Relaxed structures: P-6m2 NbN(10-12) on Fm-3m MgO(100)

1 cell of NbN(10-12) on 2 of MgO(100), with [1-210] along [011]; the film is strained by +1.0% and +0.4% in the plane and −0.2% along its normal. The learned potential PET-MAD placed the film on the substrate, for up to three pairs of terminations. DFT then relaxed up to 6 Å on each side of the interface, with the rest of the substrate held and the rest of the film rigid, and the same atoms of each slab alone.

The interface (18 Mg, 10 N, 10 Nb and 18 O atoms), relaxed in r2SCAN+rVV10:
56
Lattice="2.9591 0 0 0 5.9181 0 0 0 44.8" pbc="T T F"
Mg 2.956 0 7.014
O 1.477 1.479 6.998
Mg 2.956 2.959 7.014
O 1.477 4.438 6.998
O 2.956 -0.001 9.121
Mg 1.477 1.479 9.102
O 2.956 2.958 9.121
Mg 1.477 4.438 9.102
Mg 2.957 0 11.197
O 1.478 1.479 11.214
Mg 2.957 2.959 11.197
O 1.478 4.438 11.214
O 0 0 13.297
Mg 1.48 1.48 13.297
O 0 2.959 13.297
Mg 1.48 4.439 13.297
Mg 0 0 15.389
O 1.48 1.48 15.389
Mg 0 2.959 15.389
O 1.48 4.439 15.389
O 0 0 17.481
Mg 1.48 1.48 17.481
O 0 2.959 17.481
Mg 1.48 4.439 17.481
Mg 0 0.002 19.579
O 1.48 1.478 19.572
Mg 0 2.949 19.578
O 1.48 4.431 19.58
O 0 0.016 21.664
Mg 1.479 1.481 21.68
O 0 2.928 21.695
Mg 1.479 4.419 21.658
O 1.479 4.458 23.671
Mg 0 5.826 23.735
O 1.479 1.412 23.886
Mg 0 3.055 23.886
Nb 1.479 1.486 26.046
N 2.959 5.902 26.831
Nb 2.958 3.743 27.175
N 1.479 2.259 28.037
Nb 1.479 0.054 28.456
N 2.958 4.503 29.285
Nb 2.958 2.315 29.696
N 1.479 0.856 30.528
Nb 1.479 4.557 30.953
N 2.958 3.101 31.78
Nb 2.958 0.891 32.196
N 1.48 5.359 32.999
Nb 1.478 3.125 33.456
N 0 1.683 34.309
Nb 2.958 5.406 34.664
N 1.48 3.944 35.427
Nb 1.481 1.669 36.06
N 2.956 0.239 36.659
Nb 2.957 4.05 37.145
N 1.477 3.036 37.872

The strained slab of P-6m2 NbN(10-12) alone (10 N and 10 Nb atoms), relaxed in r2SCAN+rVV10:
20
Lattice="2.9591 0 0 0 5.9181 0 0 0 25.6" pbc="T T F"
Nb 1.476 1.399 6.893
N 2.956 5.868 7.717
Nb 2.956 3.675 7.988
N 1.476 2.186 8.849
Nb 1.476 5.901 9.296
N 2.956 4.425 10.111
Nb 2.956 2.251 10.522
N 1.476 0.787 11.36
Nb 1.476 4.484 11.783
N 2.956 3.029 12.609
Nb 2.956 0.819 13.025
N 1.477 5.287 13.828
Nb 1.476 3.053 14.285
N 2.957 1.611 15.138
Nb 2.955 5.334 15.493
N 1.477 3.872 16.256
Nb 1.478 1.597 16.889
N 2.953 0.167 17.488
Nb 2.954 3.978 17.974
N 1.474 2.964 18.701

The interface (18 Mg, 10 N, 10 Nb and 18 O atoms), relaxed in r2SCAN+rVV10:
56
Lattice="2.9591 0 0 0 5.9181 0 0 0 44.8" pbc="T T F"
O 1.477 1.479 7.236
O 1.477 4.438 7.236
Mg 2.956 0 7.252
Mg 2.956 2.959 7.252
Mg 1.477 1.479 9.34
Mg 1.477 4.438 9.34
O 2.956 -0.001 9.359
O 2.956 2.958 9.359
Mg 2.957 0 11.435
Mg 2.957 2.959 11.435
O 1.478 1.479 11.452
O 1.478 4.438 11.452
O 0 0 13.535
Mg 1.48 1.48 13.535
O 0 2.959 13.535
Mg 1.48 4.439 13.535
Mg 0 0 15.627
O 1.48 1.48 15.627
Mg 0 2.959 15.627
O 1.48 4.439 15.627
O 0 0 17.72
Mg 1.48 1.48 17.72
O 0 2.959 17.72
Mg 1.48 4.439 17.72
Mg 0 0.005 19.822
O 1.48 1.482 19.807
Mg 0 2.952 19.814
O 1.48 4.435 19.826
O 0.001 0.04 21.905
Mg 1.48 1.51 21.911
O 0 2.923 21.937
Mg 1.48 4.393 21.913
O 1.48 4.485 23.903
Mg 0.001 5.844 23.919
O 1.481 1.319 24.314
Mg 0.001 3.16 24.417
N 1.485 3.226 26.206
Nb 1.484 1.266 26.448
N 0.005 5.781 27.342
Nb 0.005 3.51 27.649
N 1.484 2.045 28.555
Nb 1.484 5.779 28.932
N 0.005 4.307 29.768
Nb 0.005 2.112 30.185
N 1.484 0.648 31.018
Nb 1.485 4.358 31.427
N 0.005 2.897 32.26
Nb 0.005 0.696 32.674
N 1.485 5.153 33.491
Nb 1.484 2.925 33.943
N 0.005 1.488 34.773
Nb 0.005 5.182 35.163
N 1.485 3.715 35.98
Nb 1.486 1.486 36.504
N 0.004 0.067 37.151
Nb 0.007 4 37.612

The strained slab of P-6m2 NbN(10-12) alone (10 N and 10 Nb atoms), relaxed in r2SCAN+rVV10:
20
Lattice="2.9591 0 0 0 5.9181 0 0 0 25.6" pbc="T T F"
N 1.488 3.075 7.074
Nb 1.488 1.22 7.399
N 0.009 5.738 8.315
Nb 0.009 3.524 8.513
N 1.488 2.03 9.44
Nb 1.488 5.748 9.867
N 0.009 4.274 10.678
Nb 0.009 2.092 11.083
N 1.488 0.626 11.932
Nb 1.488 4.329 12.337
N 0.009 2.868 13.17
Nb 0.008 0.667 13.584
N 1.489 5.125 14.401
Nb 1.488 2.896 14.852
N 0.009 1.459 15.683
Nb 0.009 5.153 16.072
N 1.489 3.687 16.89
Nb 1.489 1.458 17.414
N 0.007 0.038 18.061
Nb 0.011 3.972 18.522
